Relaxed surfaces of NiSb2O4 (P42/mbc)

Miller indices refer to the conventional cell with roughly a = 8.4 Å, c = 5.9 Å. A slab's termination, or an adsorbate's site, needn't be the most stable one. Unless it was free, the lattice is the bulk crystal's, which may come from another functional.

A (110) slab with H added as an adsorbate (1 H, 8 Ni, 32 O and 16 Sb atoms, net moment 1 μB), relaxed in r2SCAN with the first 48 atoms held:
57
Lattice="5.9421 0 0 0 11.8864 0 0 0 27.9266" pbc="T T F"
O 1.486 8.915 5.866
O 4.457 8.915 5.866
Sb 2.971 7.994 6.746
Sb 0 9.836 6.746
O 0 8.686 8.345
O 2.971 9.144 8.345
Sb 0 5.95 8.647
Sb 2.971 11.879 8.647
O 0 1.65 9.516
O 2.971 4.293 9.516
O 1.48 6.798 9.696
O 4.462 6.798 9.696
Ni 1.486 8.915 9.692
Ni 4.457 8.915 9.692
O 1.491 11.032 9.696
O 4.451 11.032 9.696
O 2.971 1.6 9.785
Ni 1.486 2.972 9.819
Ni 4.457 2.972 9.819
O 0 4.343 9.785
Sb 0 0.071 10.654
Sb 2.971 5.872 10.654
O 2.971 8.695 11.109
O 0 9.135 11.109
O 1.486 2.972 11.86
O 4.457 2.972 11.86
Sb 0 7.941 12.618
Sb 2.971 9.888 12.618
Sb 2.971 1.998 12.808
Sb 0 3.945 12.808
O 1.486 8.915 13.566
O 4.457 8.915 13.566
O 0 2.752 14.318
O 2.971 3.192 14.318
Sb 2.971 6.014 14.772
Sb 0 11.815 14.772
O 0 7.543 15.642
Ni 1.486 8.915 15.607
Ni 4.457 8.915 15.607
O 2.971 10.286 15.642
O 1.491 0.855 15.731
O 4.451 0.855 15.731
Ni 1.486 2.972 15.734
Ni 4.457 2.972 15.734
O 1.48 5.088 15.731
O 4.462 5.088 15.731
O 2.971 7.593 15.911
O 0 10.237 15.911
Sb 2.968 0.007 16.784
Sb 0.003 5.937 16.784
H 1.486 8.915 17.02
O 2.971 2.74 17.082
O 0 3.203 17.082
Sb 0.003 2.05 18.68
Sb 2.974 3.89 18.681
O 1.486 2.974 19.559
O 4.457 2.965 19.56

A (110) slab with H added as an adsorbate (1 H, 8 Ni, 32 O and 16 Sb atoms, net moment 0.1 μB), relaxed in r2SCAN with the first 48 atoms held:
57
Lattice="5.9421 0 0 0 11.8864 0 0 0 27.9266" pbc="T T F"
O 1.486 8.915 5.866
O 4.457 8.915 5.866
Sb 2.971 7.994 6.746
Sb 0 9.836 6.746
O 0 8.686 8.345
O 2.971 9.144 8.345
Sb 0 5.95 8.647
Sb 2.971 11.879 8.647
O 0 1.65 9.516
O 2.971 4.293 9.516
O 1.48 6.798 9.696
O 4.462 6.798 9.696
Ni 1.486 8.915 9.692
Ni 4.457 8.915 9.692
O 1.491 11.032 9.696
O 4.451 11.032 9.696
O 2.971 1.6 9.785
Ni 1.486 2.972 9.819
Ni 4.457 2.972 9.819
O 0 4.343 9.785
Sb 0 0.071 10.654
Sb 2.971 5.872 10.654
O 2.971 8.695 11.109
O 0 9.135 11.109
O 1.486 2.972 11.86
O 4.457 2.972 11.86
Sb 0 7.941 12.618
Sb 2.971 9.888 12.618
Sb 2.971 1.998 12.808
Sb 0 3.945 12.808
O 1.486 8.915 13.566
O 4.457 8.915 13.566
O 0 2.752 14.318
O 2.971 3.192 14.318
Sb 2.971 6.014 14.772
Sb 0 11.815 14.772
O 0 7.543 15.642
Ni 1.486 8.915 15.607
Ni 4.457 8.915 15.607
O 2.971 10.286 15.642
O 1.491 0.855 15.731
O 4.451 0.855 15.731
Ni 1.486 2.972 15.734
Ni 4.457 2.972 15.734
O 1.48 5.088 15.731
O 4.462 5.088 15.731
O 2.971 7.593 15.911
O 0 10.237 15.911
Sb 0 5.999 16.743
Sb 2.97 11.856 16.773
O 2.971 2.748 17.11
O 5.941 2.87 17.225
H 5.936 3.663 17.79
Sb 5.936 1.326 18.667
Sb 2.965 3.378 18.943
O 1.469 2.238 19.559
O 4.481 2.269 19.564

A (110) slab with H added as an adsorbate (1 H, 8 Ni, 32 O and 16 Sb atoms, net moment 1 μB), relaxed in r2SCAN with the first 48 atoms held:
57
Lattice="5.9421 0 0 0 11.8864 0 0 0 27.9266" pbc="T T F"
O 1.486 8.915 5.866
O 4.457 8.915 5.866
Sb 2.971 7.994 6.746
Sb 0 9.836 6.746
O 0 8.686 8.345
O 2.971 9.144 8.345
Sb 0 5.95 8.647
Sb 2.971 11.879 8.647
O 0 1.65 9.516
O 2.971 4.293 9.516
O 1.48 6.798 9.696
O 4.462 6.798 9.696
Ni 1.486 8.915 9.692
Ni 4.457 8.915 9.692
O 1.491 11.032 9.696
O 4.451 11.032 9.696
O 2.971 1.6 9.785
Ni 1.486 2.972 9.819
Ni 4.457 2.972 9.819
O 0 4.343 9.785
Sb 0 0.071 10.654
Sb 2.971 5.872 10.654
O 2.971 8.695 11.109
O 0 9.135 11.109
O 1.486 2.972 11.86
O 4.457 2.972 11.86
Sb 0 7.941 12.618
Sb 2.971 9.888 12.618
Sb 2.971 1.998 12.808
Sb 0 3.945 12.808
O 1.486 8.915 13.566
O 4.457 8.915 13.566
O 0 2.752 14.318
O 2.971 3.192 14.318
Sb 2.971 6.014 14.772
Sb 0 11.815 14.772
O 0 7.543 15.642
Ni 1.486 8.915 15.607
Ni 4.457 8.915 15.607
O 2.971 10.286 15.642
O 1.491 0.855 15.731
O 4.451 0.855 15.731
Ni 1.486 2.972 15.734
Ni 4.457 2.972 15.734
O 1.48 5.088 15.731
O 4.462 5.088 15.731
O 2.971 7.593 15.911
O 0 10.237 15.911
Sb 0.009 5.94 16.804
Sb 2.975 11.881 16.77
O 2.951 2.845 17.095
O 5.93 3.153 17.107
Sb 2.796 4.18 18.537
Sb 0.261 1.925 18.613
O 1.512 3.087 19.564
O 4.719 2.487 19.805
H 5.074 3.176 20.384

A (110) slab (8 Ni, 32 O and 16 Sb atoms), relaxed in r2SCAN with the first 48 atoms held:
56
Lattice="5.9421 0 0 0 11.8864 0 0 0 27.9266" pbc="T T F"
O 1.486 8.915 5.866
O 4.457 8.915 5.866
Sb 2.971 7.994 6.746
Sb 0 9.836 6.746
O 0 8.686 8.345
O 2.971 9.144 8.345
Sb 0 5.95 8.647
Sb 2.971 11.879 8.647
O 0 1.65 9.516
O 2.971 4.293 9.516
O 1.48 6.798 9.696
O 4.462 6.798 9.696
Ni 1.486 8.915 9.692
Ni 4.457 8.915 9.692
O 1.491 11.032 9.696
O 4.451 11.032 9.696
O 2.971 1.6 9.785
Ni 1.486 2.972 9.819
Ni 4.457 2.972 9.819
O 0 4.343 9.785
Sb 0 0.071 10.654
Sb 2.971 5.872 10.654
O 2.971 8.695 11.109
O 0 9.135 11.109
O 1.486 2.972 11.86
O 4.457 2.972 11.86
Sb 0 7.941 12.618
Sb 2.971 9.888 12.618
Sb 2.971 1.998 12.808
Sb 0 3.945 12.808
O 1.486 8.915 13.566
O 4.457 8.915 13.566
O 0 2.752 14.318
O 2.971 3.192 14.318
Sb 2.971 6.014 14.772
Sb 0 11.815 14.772
O 0 7.543 15.642
Ni 1.486 8.915 15.607
Ni 4.457 8.915 15.607
O 2.971 10.286 15.642
O 1.491 0.855 15.731
O 4.451 0.855 15.731
Ni 1.486 2.972 15.734
Ni 4.457 2.972 15.734
O 1.48 5.088 15.731
O 4.462 5.088 15.731
O 2.971 7.593 15.911
O 0 10.237 15.911
Sb 2.971 0.007 16.78
Sb 0 5.936 16.78
O 2.97 2.744 17.08
O 5.941 3.2 17.083
Sb 0 2.049 18.681
Sb 2.972 3.89 18.682
O 1.484 2.972 19.559
O 4.454 2.963 19.562

A (110) slab (8 Ni, 32 O and 16 Sb atoms), relaxed in r2SCAN+rVV10+U:
56
Lattice="5.9191 0 0 0 11.8402 0 0 0 27.8707" pbc="T T F"
O 1.48 8.88 7.136
O 4.439 8.88 7.136
Sb 2.96 7.961 8.024
Sb 0 9.799 8.024
O 0 8.634 9.608
O 2.96 9.127 9.608
Sb 0 5.962 9.878
Sb 2.96 11.798 9.878
O 0 1.624 10.701
O 2.96 4.296 10.701
O 2.96 1.584 10.988
Ni 1.48 2.96 10.998
Ni 4.439 2.96 10.998
O 0 4.336 10.988
O 1.472 6.774 10.962
O 4.447 6.774 10.962
Ni 1.48 8.88 10.972
Ni 4.439 8.88 10.972
O 1.488 10.987 10.962
O 4.431 10.987 10.962
Sb 0 0.093 11.898
Sb 2.96 5.827 11.898
O 2.96 8.649 12.39
O 0 9.111 12.39
O 1.48 2.96 13.044
O 4.439 2.96 13.044
Sb 0 7.902 13.885
Sb 2.96 9.859 13.885
Sb 2.96 1.982 13.986
Sb 0 3.938 13.986
O 1.48 8.88 14.827
O 4.439 8.88 14.827
O 0 2.729 15.481
O 2.96 3.191 15.481
Sb 2.96 6.013 15.973
Sb 0 11.747 15.973
O 1.488 0.853 16.909
O 4.431 0.853 16.909
Ni 1.48 2.96 16.898
Ni 4.439 2.96 16.898
O 1.472 5.067 16.909
O 4.447 5.067 16.909
O 0 7.504 16.883
Ni 1.48 8.88 16.872
Ni 4.439 8.88 16.872
O 2.96 10.257 16.883
O 2.96 7.544 17.169
O 0 10.216 17.169
Sb 2.96 0.042 17.993
Sb 0 5.878 17.993
O 2.96 2.714 18.263
O 0 3.207 18.263
Sb 0 2.041 19.847
Sb 2.96 3.879 19.847
O 1.48 2.96 20.734
O 4.439 2.96 20.734

A (100) slab (8 Ni, 32 O and 16 Sb atoms), relaxed in r2SCAN+rVV10+U:
56
Lattice="5.9191 0 0 0 8.3723 0 0 0 32.3495" pbc="T T F"
O 1.484 1.788 6.955
O 4.435 1.788 6.955
Sb 2.96 3.067 7.023
Sb 0 1.615 8.212
O 0 3.483 8.806
O 2.96 3.198 8.989
Ni 1.48 4.108 9.963
Ni 4.439 4.108 9.963
O 2.96 5.283 10.707
O 0 5.01 11.034
Sb 2.96 1.276 11.289
Sb 0 6.945 11.264
O 1.489 2.631 11.376
O 4.43 2.631 11.376
Sb 2.96 5.504 12.628
O 1.478 6.848 12.604
O 4.441 6.848 12.604
Sb 0 2.667 12.711
O 0 0.742 12.918
O 2.96 1.058 13.215
Ni 1.483 8.3 14.082
Ni 4.436 8.3 14.082
O 2.96 7.156 14.922
O 0 7.489 15.254
O 1.479 1.418 15.538
O 4.44 1.418 15.538
Sb 2.96 2.761 15.501
Sb 0 5.556 15.465
O 1.479 5.604 16.812
O 4.44 5.604 16.812
Sb 2.96 6.947 16.849
Sb 0 1.37 16.885
O 0 3.303 17.097
O 2.96 2.969 17.428
Ni 1.483 4.114 18.268
Ni 4.436 4.114 18.268
O 2.96 5.244 19.135
O 0 4.928 19.432
Sb 0 6.853 19.639
Sb 2.96 1.318 19.721
O 1.478 2.662 19.746
O 4.441 2.662 19.746
O 1.489 6.817 20.974
O 4.43 6.817 20.974
Sb 0 2.758 21.086
Sb 2.96 5.462 21.061
O 0 0.823 21.316
O 2.96 1.096 21.643
Ni 1.48 8.293 22.387
Ni 4.439 8.293 22.387
O 2.96 7.383 23.36
O 0 7.668 23.544
Sb 0 5.8 24.137
Sb 2.96 7.252 25.326
O 1.484 5.972 25.394
O 4.435 5.972 25.394

A (210) slab (12 Ni, 48 O and 24 Sb atoms), relaxed in r2SCAN+rVV10+U with the first 48 atoms held:
84
Lattice="5.9191 0 0 0 18.7211 0 0 0 29.1309" pbc="T T F"
O 1.48 7.594 11.523
O 4.439 7.594 11.523
Sb 2.96 16.842 11.531
O 2.96 4.943 12.12
O 0 9.977 12.063
Sb 0 18.701 12.15
O 0 5.401 12.273
O 2.96 9.824 12.521
Sb 0 8.155 12.743
Ni 1.48 11.233 12.736
Ni 4.439 11.233 12.736
Sb 0 14.31 12.729
O 2.96 12.641 12.951
O 0 17.064 13.2
Sb 0 3.764 13.322
O 0 12.489 13.409
O 2.96 17.522 13.352
Sb 2.96 5.623 13.941
O 1.48 14.871 13.949
O 4.439 14.871 13.949
O 1.48 4.403 14.502
O 4.439 4.403 14.502
Sb 2.96 1.286 14.628
Sb 2.96 13.69 14.588
Ni 1.48 16.849 14.608
Ni 4.439 16.849 14.608
O 1.48 10.573 14.714
O 4.439 10.573 14.714
O 1.48 0.106 15.267
O 4.439 0.106 15.267
Sb 2.96 9.354 15.275
O 0 2.488 15.807
Sb 0 11.212 15.895
O 2.96 16.176 15.864
O 0 16.634 16.017
O 2.96 2.336 16.265
Sb 0 0.667 16.487
Ni 1.48 3.744 16.48
Ni 4.439 3.744 16.48
Sb 0 6.822 16.473
O 2.96 5.153 16.696
O 0 9.576 16.944
O 2.96 10.033 17.096
Sb 0 14.997 17.066
O 0 5 17.153
O 1.48 7.383 17.693
O 4.439 7.383 17.693
Sb 2.96 16.856 17.686
Sb 2.96 16.454 6.956
O 1.481 6.919 7.231
O 4.438 6.919 7.231
O 1.485 15.297 7.513
O 4.434 15.297 7.513
Sb 2.96 5.762 7.774
O 0 17.683 8.307
Sb 0 7.484 8.374
O 2.96 17.515 8.611
Sb 0 15.765 8.694
Sb 0 3.212 8.92
Ni 1.479 0.061 9.048
Ni 4.441 0.061 9.048
O 2.96 1.43 9.177
O 0 5.855 9.477
O 0 1.358 9.563
O 2.96 6.36 9.653
O 1.477 3.679 10.181
O 4.442 3.679 10.181
Sb 2.96 2.492 10.794
Sb 2.96 8.734 10.834
Ni 1.48 5.632 10.85
Ni 4.439 5.632 10.85
O 1.49 18.083 10.975
O 4.429 18.083 10.975
O 1.482 15.647 18.196
O 4.437 15.647 18.196
Ni 1.484 9.316 18.307
Ni 4.435 9.316 18.307
Sb 2.96 6.219 18.355
O 2.96 8.886 19.566
O 0 9.241 19.62
Sb 0 7.755 20.905
Sb 2.96 9.561 21.423
O 1.484 8.415 21.989
O 4.435 8.415 21.989

A (110) slab (12 Ni, 48 O and 24 Sb atoms), relaxed in r2SCAN+rVV10+U with the first 36 atoms held:
84
Lattice="5.9191 0 0 0 11.8402 0 0 0 33.7908" pbc="T T F"
O 1.48 2.96 13.06
O 4.439 2.96 13.06
Sb 0 7.901 13.893
Sb 2.96 9.86 13.893
Sb 2.96 1.98 13.978
Sb 0 3.94 13.978
O 1.48 8.88 14.811
O 4.439 8.88 14.811
O 0 2.719 15.491
O 2.96 3.201 15.491
Sb 2.96 5.963 15.916
Sb 0 11.797 15.916
O 0 7.476 16.654
O 2.96 10.285 16.654
O 1.48 0.875 16.895
O 4.439 0.875 16.895
Ni 1.48 2.96 16.895
Ni 4.439 2.96 16.895
O 1.48 5.045 16.895
O 4.439 5.045 16.895
Ni 1.48 8.88 16.895
Ni 4.439 8.88 16.895
O 2.96 7.476 17.137
O 0 10.285 17.137
Sb 0 5.963 17.875
Sb 2.96 11.797 17.875
O 2.96 2.719 18.3
O 0 3.201 18.3
O 1.48 8.88 18.98
O 4.439 8.88 18.98
Sb 0 1.98 19.813
Sb 2.96 3.94 19.813
Sb 2.96 7.901 19.898
Sb 0 9.86 19.898
O 1.48 2.96 20.731
O 4.439 2.96 20.731
O 1.48 8.88 7.135
O 4.439 8.88 7.135
Sb 2.96 7.966 8.028
Sb 0 9.794 8.028
O 0 8.622 9.607
O 2.96 9.138 9.607
Sb 0 5.959 9.882
Sb 2.96 11.802 9.882
O 0 1.629 10.709
O 2.96 4.291 10.709
O 2.96 1.577 11.021
Ni 1.48 2.96 11.006
Ni 4.439 2.96 11.006
O 0 4.343 11.021
O 1.476 6.773 10.951
O 4.443 6.773 10.951
Ni 1.48 8.88 10.979
Ni 4.439 8.88 10.979
O 1.483 10.987 10.951
O 4.436 10.987 10.951
Sb 0 0.083 11.894
Sb 2.96 5.837 11.894
O 2.96 8.644 12.387
O 0 9.117 12.387
O 0 8.644 21.404
O 2.96 9.117 21.404
Sb 2.96 0.083 21.897
Sb 0 5.837 21.897
O 0 1.577 22.77
Ni 1.48 2.96 22.785
Ni 4.439 2.96 22.785
O 2.96 4.343 22.77
O 1.483 6.773 22.84
O 4.436 6.773 22.84
Ni 1.48 8.88 22.812
Ni 4.439 8.88 22.812
O 1.476 10.987 22.84
O 4.443 10.987 22.84
O 2.96 1.629 23.082
O 0 4.291 23.082
Sb 2.96 5.959 23.909
Sb 0 11.802 23.909
O 2.96 8.622 24.183
O 0 9.138 24.183
Sb 0 7.966 25.763
Sb 2.96 9.794 25.763
O 1.48 8.88 26.656
O 4.439 8.88 26.656
